Relaxed structures: P42/nmc HfO2(100) on R-3m CdCN2(01-12)

1 cell of HfO2(100) on 1 of CdCN2(01-12), with [010] along [2-1-10]; the film is strained by +2.3% and −0.9% in the plane and +0.4% along its normal. The learned potential PET-MAD placed the film on the substrate, for up to three pairs of terminations. DFT then relaxed up to 6 Å on each side of the interface, with the rest of the substrate held and the rest of the film rigid, and the same atoms of each slab alone.

The interface (7 C, 7 Cd, 11 Hf, 14 N and 22 O atoms), relaxed in r2SCAN+rVV10:
61
Lattice="3.5329 0 0 0 5.2726 0 0 0 51.2" pbc="T T F"
N 1.77 1.879 6.747
C 1.769 0.704 7.06
Cd 0.003 3.27 7.146
N 1.769 4.783 7.397
N 3.532 3.132 9.499
Cd 1.765 4.621 9.835
C 0 1.978 9.907
N 0.001 0.822 10.314
N 1.766 4.309 12.196
Cd 0 0.538 12.672
C 1.766 3.175 12.672
N 1.766 2.04 13.148
N 0 0.22 15.018
Cd 1.766 1.722 15.493
C 0 4.358 15.493
N 0 3.224 15.969
N 1.766 1.403 17.839
C 1.766 0.269 18.315
Cd 0 2.905 18.315
N 1.766 4.407 18.791
N 0 2.6 20.665
C 0 1.464 21.139
Cd 1.766 4.125 21.11
N 0 0.332 21.613
N 1.766 3.791 23.448
C 1.766 2.639 23.856
Cd 0 5.201 24.013
N 1.766 1.5 24.309
O 0 0.226 26.276
O 3.532 2.771 26.341
Hf 1.766 1.67 26.573
Hf 0 4.218 27.913
O 1.766 3.091 28.129
O 1.766 0.396 28.15
O 0 4.817 29.931
Hf 1.765 1.202 30.065
O 3.532 2.172 30.05
O 1.765 0.122 31.752
O 1.766 2.753 31.752
Hf 0.001 3.778 31.752
Hf 1.764 1.128 33.541
O 3.532 2.152 33.541
O 3.531 4.783 33.541
O 1.765 0.122 35.33
O 1.766 2.753 35.33
Hf 0.001 3.778 35.33
Hf 1.764 1.128 37.119
O 3.532 2.152 37.118
O 3.531 4.783 37.119
O 1.765 0.122 38.907
O 1.766 2.753 38.908
Hf 0.001 3.778 38.908
Hf 1.763 1.206 40.571
O 3.531 2.172 40.591
O 0.001 4.819 40.749
O 1.768 0.484 42.511
O 1.768 3.182 42.587
Hf 0.002 4.354 42.84
Hf 1.767 1.778 44.063
O 0.001 0.464 44.353
O 0.001 2.926 44.426

The strained slab of P42/nmc HfO2(100) alone (11 Hf and 22 O atoms), relaxed in r2SCAN+rVV10:
33
Lattice="3.5329 0 0 0 5.2726 0 0 0 32" pbc="T T F"
O 3.532 2.962 6.921
O 3.532 0.497 6.988
Hf 1.765 1.813 7.28
Hf 3.532 4.385 8.499
O 1.766 0.51 8.818
O 1.766 3.209 8.756
O 3.532 4.857 10.583
O 3.531 2.206 10.737
Hf 1.764 1.237 10.759
O 1.764 0.149 12.422
O 1.765 2.781 12.422
Hf 3.532 3.805 12.422
Hf 1.763 1.155 14.211
O 3.531 2.179 14.21
O 3.53 4.81 14.211
O 1.764 0.149 16
O 1.765 2.781 16
Hf 3.532 3.805 16
Hf 1.763 1.155 17.789
O 3.531 2.179 17.788
O 3.53 4.81 17.789
O 1.764 0.149 19.578
O 1.765 2.781 19.578
Hf 3.532 3.805 19.578
Hf 1.762 1.233 21.241
O 3.53 2.199 21.261
O 0 4.846 21.419
O 1.767 0.512 23.181
O 1.767 3.21 23.257
Hf 0.001 4.381 23.51
Hf 1.766 1.805 24.733
O 0 0.491 25.023
O 0 2.954 25.096
